Relaxed surfaces of HgCdF4 (P4/mmm)

Miller indices refer to the conventional cell with roughly a = 3.8 Å, c = 5.4 Å. A slab's termination, or an adsorbate's site, needn't be the most stable one. Unless it was free, the lattice is the bulk crystal's, which may come from another functional.

A (101) slab (5 Cd, 20 F and 5 Hg atoms), relaxed in r2SCAN+rVV10:
30
Lattice="3.8432 0 0 0 6.6782 0 0 0 28.5743" pbc="T T F"
F 0 0.067 7.224
F 1.922 3.302 7.203
Hg 0 4.477 7.945
Cd 1.922 1.125 8.029
F 0 2.227 8.765
F 1.922 5.603 8.783
F 1.922 1.089 10.333
F 0 4.521 10.38
Hg 0 2.262 11.144
Cd 1.922 5.586 11.14
F 0 0.003 11.905
F 1.922 3.403 11.954
F 0 2.303 13.528
F 1.922 5.566 13.473
Hg 0 0.043 14.287
Cd 1.922 3.382 14.287
F 0 4.462 15.047
F 1.922 1.198 15.101
F 1.922 3.362 16.62
F 0 0.083 16.669
Cd 1.922 1.178 17.434
Hg 0 4.502 17.43
F 0 2.243 18.194
F 1.922 5.675 18.241
F 1.922 1.161 19.791
F 0 4.538 19.81
Cd 1.922 5.639 20.545
Hg 0 2.287 20.629
F 0 0.019 21.35
F 1.922 3.462 21.371

A (100) slab (8 Cd, 32 F and 8 Hg atoms), relaxed in r2SCAN+rVV10:
48
Lattice="3.8432 0 0 0 10.9229 0 0 0 29.7527" pbc="T T F"
F 1.922 4.111 7.264
F 1.922 6.812 7.264
Hg 0 5.461 7.402
F 0 1.532 8.943
F 0 9.391 8.943
Cd 1.922 2.758 9.159
Cd 1.922 8.165 9.159
F 0 4.084 9.253
F 0 6.839 9.253
Hg 0 0 10.783
F 1.922 1.383 10.956
F 1.922 9.54 10.956
F 1.922 4.045 11.116
F 1.922 6.877 11.116
Hg 0 5.461 11.197
F 0 1.391 12.843
F 0 9.532 12.843
Cd 1.922 2.692 12.959
Cd 1.922 8.231 12.959
F 0 4.031 13.052
F 0 6.891 13.052
Hg 0 0 14.77
F 1.922 1.405 14.832
F 1.922 9.518 14.832
F 1.922 4.057 14.921
F 1.922 6.866 14.921
Hg 0 5.461 14.983
F 0 1.43 16.701
F 0 9.493 16.701
Cd 1.922 2.77 16.794
Cd 1.922 8.153 16.794
F 0 4.071 16.91
F 0 6.852 16.91
Hg 0 0 18.556
F 1.922 1.416 18.637
F 1.922 9.507 18.637
F 1.922 4.079 18.796
F 1.922 6.844 18.796
Hg 0 5.461 18.97
F 0 1.378 20.499
F 0 9.545 20.499
Cd 1.922 2.703 20.594
Cd 1.922 8.22 20.594
F 0 3.93 20.81
F 0 6.993 20.81
Hg 0 0 22.351
F 1.922 1.35 22.489
F 1.922 9.573 22.489

A (201) slab (6 Cd, 24 F and 6 Hg atoms), relaxed in r2SCAN+rVV10 with the first 14 atoms held:
36
Lattice="3.8432 0 0 0 11.5793 0 0 0 25.256" pbc="T T F"
F 1.922 5.206 10.815
F 0 10.996 10.815
Cd 1.922 0.663 11.254
F 0 1.909 11.692
F 1.922 7.699 11.692
Hg 0 9.028 12.16
F 0 4.568 12.628
F 1.922 10.358 12.628
Cd 1.922 5.814 13.067
F 1.922 1.271 13.505
F 0 7.061 13.505
Hg 0 2.601 13.973
F 1.922 3.93 14.441
F 0 9.72 14.441
F 0 0.463 7.159
Cd 1.922 1.735 7.787
F 0 2.928 7.938
F 1.922 8.862 8.04
Hg 0 10.176 8.49
F 0 5.908 8.962
F 1.922 11.51 9.05
Cd 1.922 7.078 9.466
F 1.922 2.564 9.892
F 0 8.35 9.886
Hg 0 3.924 10.245
Cd 1.922 10.942 14.938
F 0 0.609 15.321
F 1.922 6.455 15.308
Hg 0 7.782 15.827
F 0 3.426 16.2
F 1.922 9.036 16.253
Cd 1.922 4.655 16.662
F 1.922 0.306 17.246
F 0 5.868 17.191
Hg 0 1.525 17.508
F 1.922 2.851 18.057

A (102) slab (10 Cd, 40 F and 10 Hg atoms), relaxed in r2SCAN+rVV10:
60
Lattice="7.6864 0 0 0 9.4291 0 0 0 25.582" pbc="T T F"
F 0 1.503 7.036
F 0 5.686 7.244
Hg 0 3.525 7.331
F 1.946 8.588 8.177
F 5.74 8.588 8.177
F 1.993 4.246 8.402
F 5.693 4.246 8.402
Cd 1.798 6.411 8.577
Cd 5.889 6.411 8.577
Hg 0 0.192 9.117
F 3.843 6.939 9.19
Hg 3.843 9.423 9.356
F 3.843 2.256 9.463
F 0 2.523 9.532
F 0 7.26 9.567
Cd 1.974 3.169 10.446
Cd 5.712 3.169 10.446
F 1.844 0.736 10.463
F 5.842 0.736 10.463
F 1.918 5.62 10.694
F 5.769 5.62 10.694
F 3.843 3.963 11.514
F 0 4.052 11.604
F 3.843 8.626 11.599
Hg 3.843 6.328 11.804
Hg 0 6.391 11.853
F 0 8.709 11.878
F 1.89 2.337 12.579
F 5.796 2.337 12.579
Cd 1.922 0.046 12.791
Cd 5.765 0.046 12.791
F 1.953 7.183 13.003
F 5.733 7.183 13.003
F 3.843 0.812 13.704
Hg 3.843 3.13 13.729
Hg 0 3.193 13.778
F 0 0.895 13.983
F 3.843 5.468 13.978
F 0 5.558 14.068
F 1.926 3.901 14.888
F 5.761 3.901 14.888
Cd 1.869 6.351 15.136
Cd 5.818 6.351 15.136
F 1.999 8.784 15.119
F 5.688 8.784 15.119
F 3.843 2.261 16.015
F 3.843 6.998 16.05
F 0 7.265 16.119
Hg 0 0.097 16.226
F 0 2.582 16.392
Hg 3.843 9.329 16.465
Cd 2.045 3.109 17.005
Cd 5.641 3.109 17.005
F 1.85 5.275 17.18
F 5.836 5.275 17.18
F 1.897 0.932 17.405
F 5.79 0.932 17.405
F 3.843 3.835 18.338
Hg 3.843 5.995 18.251
F 3.843 8.018 18.546
